Relaxed surfaces of CuPt2 (P-3m1)

Miller indices refer to the conventional cell with roughly a = 2.7 Å, c = 6.5 Å. A slab's termination, or an adsorbate's site, needn't be the most stable one. Unless it was free, the lattice is the bulk crystal's, which may come from another functional.

A (0001) slab with O added as an adsorbate (Cu14OPt28), relaxed in RPBE with the first 21 atoms held:
43
Lattice="-1.3823 7.1825 0 -6.9113 2.3942 0 0 0 25.2686" pbc="T T F"
Pt -1.382 0.798 5.877
Pt -5.529 3.192 5.877
Pt -2.765 3.192 5.877
Pt -6.911 5.586 5.877
Pt -4.147 5.586 5.877
Pt -1.382 5.586 5.877
Pt -5.529 7.981 5.877
Cu 0 0 8.021
Cu -4.147 2.394 8.021
Cu -1.382 2.394 8.021
Cu -5.529 4.788 8.021
Cu -2.765 4.788 8.021
Cu -6.911 7.182 8.021
Cu -4.147 7.182 8.021
Pt -2.765 1.596 10.174
Pt -6.911 3.99 10.174
Pt -4.147 3.99 10.174
Pt -1.382 3.99 10.174
Pt -5.529 6.384 10.174
Pt -2.765 6.384 10.174
Pt -6.911 8.779 10.174
Pt -1.382 0.798 12.616
Pt -5.529 3.19 12.607
Pt -2.763 3.193 12.607
Pt -6.913 5.582 12.592
Pt -4.149 5.587 12.607
Pt -1.385 5.59 12.592
Pt -5.524 7.981 12.592
Cu -4.124 2.373 14.749
Cu -5.559 4.779 14.749
Cu -2.757 4.819 14.749
Cu -6.911 7.182 14.723
Cu -0.009 0.005 14.779
Cu -1.382 2.384 14.779
Cu -4.138 7.187 14.779
Pt -4.147 3.99 16.847
Pt -1.38 4.018 16.871
Pt -5.554 6.372 16.871
Pt -6.888 8.763 16.871
Pt -2.85 1.637 17.007
Pt -6.834 4.044 17.007
Pt -2.757 6.29 17.007
O -1.382 0.798 18.147

A (0001) slab with O added as an adsorbate (Cu14OPt28), relaxed in RPBE with the first 21 atoms held:
43
Lattice="-1.3823 7.1825 0 -6.9113 2.3942 0 0 0 25.2686" pbc="T T F"
Pt -1.382 0.798 5.877
Pt -5.529 3.192 5.877
Pt -2.765 3.192 5.877
Pt -6.911 5.586 5.877
Pt -4.147 5.586 5.877
Pt -1.382 5.586 5.877
Pt -5.529 7.981 5.877
Cu 0 0 8.021
Cu -4.147 2.394 8.021
Cu -1.382 2.394 8.021
Cu -5.529 4.788 8.021
Cu -2.765 4.788 8.021
Cu -6.911 7.182 8.021
Cu -4.147 7.182 8.021
Pt -2.765 1.596 10.174
Pt -6.911 3.99 10.174
Pt -4.147 3.99 10.174
Pt -1.382 3.99 10.174
Pt -5.529 6.384 10.174
Pt -2.765 6.384 10.174
Pt -6.911 8.779 10.174
Pt -1.378 0.797 12.602
Pt -5.532 3.189 12.602
Pt -2.765 3.192 12.605
Pt -6.914 5.589 12.592
Pt -4.148 5.583 12.592
Pt -1.383 5.59 12.602
Pt -5.526 7.981 12.592
Cu -4.171 2.373 14.744
Cu -1.352 2.384 14.744
Cu -5.566 4.773 14.743
Cu -2.771 4.82 14.744
Cu -6.906 7.222 14.743
Cu -4.115 7.158 14.743
Cu 0 0 14.793
Pt -2.782 1.605 16.859
Pt -4.13 4.001 16.859
Pt -1.381 3.97 16.859
Pt -5.529 6.384 16.853
Pt -6.919 4.088 17.026
Pt -2.845 6.329 17.026
Pt -6.823 8.737 17.026
O 0 0 18.16

A (0001) slab with OH added as an adsorbate (Cu14HOPt28), relaxed in RPBE with the first 21 atoms held:
44
Lattice="-1.3823 7.1825 0 -6.9113 2.3942 0 0 0 25.2686" pbc="T T F"
Pt -1.382 0.798 5.877
Pt -5.529 3.192 5.877
Pt -2.765 3.192 5.877
Pt -6.911 5.586 5.877
Pt -4.147 5.586 5.877
Pt -1.382 5.586 5.877
Pt -5.529 7.981 5.877
Cu 0 0 8.021
Cu -4.147 2.394 8.021
Cu -1.382 2.394 8.021
Cu -5.529 4.788 8.021
Cu -2.765 4.788 8.021
Cu -6.911 7.182 8.021
Cu -4.147 7.182 8.021
Pt -2.765 1.596 10.174
Pt -6.911 3.99 10.174
Pt -4.147 3.99 10.174
Pt -1.382 3.99 10.174
Pt -5.529 6.384 10.174
Pt -2.765 6.384 10.174
Pt -6.911 8.779 10.174
Pt -1.383 0.796 12.599
Pt -5.529 3.193 12.601
Pt -2.756 3.189 12.601
Pt -6.914 5.587 12.6
Pt -4.154 5.579 12.599
Pt -1.385 5.596 12.6
Pt -5.53 7.98 12.585
Cu -4.144 2.393 14.734
Cu -2.767 4.788 14.729
Cu -6.918 7.187 14.733
Cu -4.152 7.172 14.733
Cu -6.913 2.446 14.776
Cu -1.343 2.361 14.774
Cu -5.576 4.768 14.773
Pt -2.786 1.578 16.861
Pt -4.137 3.996 16.866
Pt -1.404 3.987 16.856
Pt -5.538 6.397 16.868
Pt -2.768 6.361 16.863
Pt -6.903 8.77 16.862
Pt -6.918 3.984 17.075
O -6.939 3.976 19.077
H -6.04 4.222 19.366

A (0001) slab with OH added as an adsorbate (Cu14HOPt28), relaxed in RPBE with the first 21 atoms held:
44
Lattice="-1.3823 7.1825 0 -6.9113 2.3942 0 0 0 25.2686" pbc="T T F"
Pt -1.382 0.798 5.877
Pt -5.529 3.192 5.877
Pt -2.765 3.192 5.877
Pt -6.911 5.586 5.877
Pt -4.147 5.586 5.877
Pt -1.382 5.586 5.877
Pt -5.529 7.981 5.877
Cu 0 0 8.021
Cu -4.147 2.394 8.021
Cu -1.382 2.394 8.021
Cu -5.529 4.788 8.021
Cu -2.765 4.788 8.021
Cu -6.911 7.182 8.021
Cu -4.147 7.182 8.021
Pt -2.765 1.596 10.174
Pt -6.911 3.99 10.174
Pt -4.147 3.99 10.174
Pt -1.382 3.99 10.174
Pt -5.529 6.384 10.174
Pt -2.765 6.384 10.174
Pt -6.911 8.779 10.174
Pt -1.378 0.792 12.6
Pt -5.518 3.189 12.611
Pt -2.757 3.189 12.593
Pt -6.913 5.579 12.596
Pt -4.157 5.586 12.607
Pt -1.383 5.59 12.589
Pt -5.524 7.981 12.584
Cu -2.78 4.791 14.709
Cu -6.9 7.188 14.717
Cu -6.887 2.436 14.753
Cu -4.079 2.365 14.772
Cu -1.38 2.37 14.777
Cu -5.587 4.769 14.777
Cu -4.161 7.221 14.753
Pt -1.39 4.064 16.83
Pt -2.747 6.376 16.822
Pt -4.166 4.038 16.855
Pt -5.523 6.421 16.88
Pt -6.883 8.792 16.854
Pt -2.784 1.633 17.011
Pt -6.881 4.035 17.014
O -1.374 1.549 18.7
H -1.376 2.456 19.066
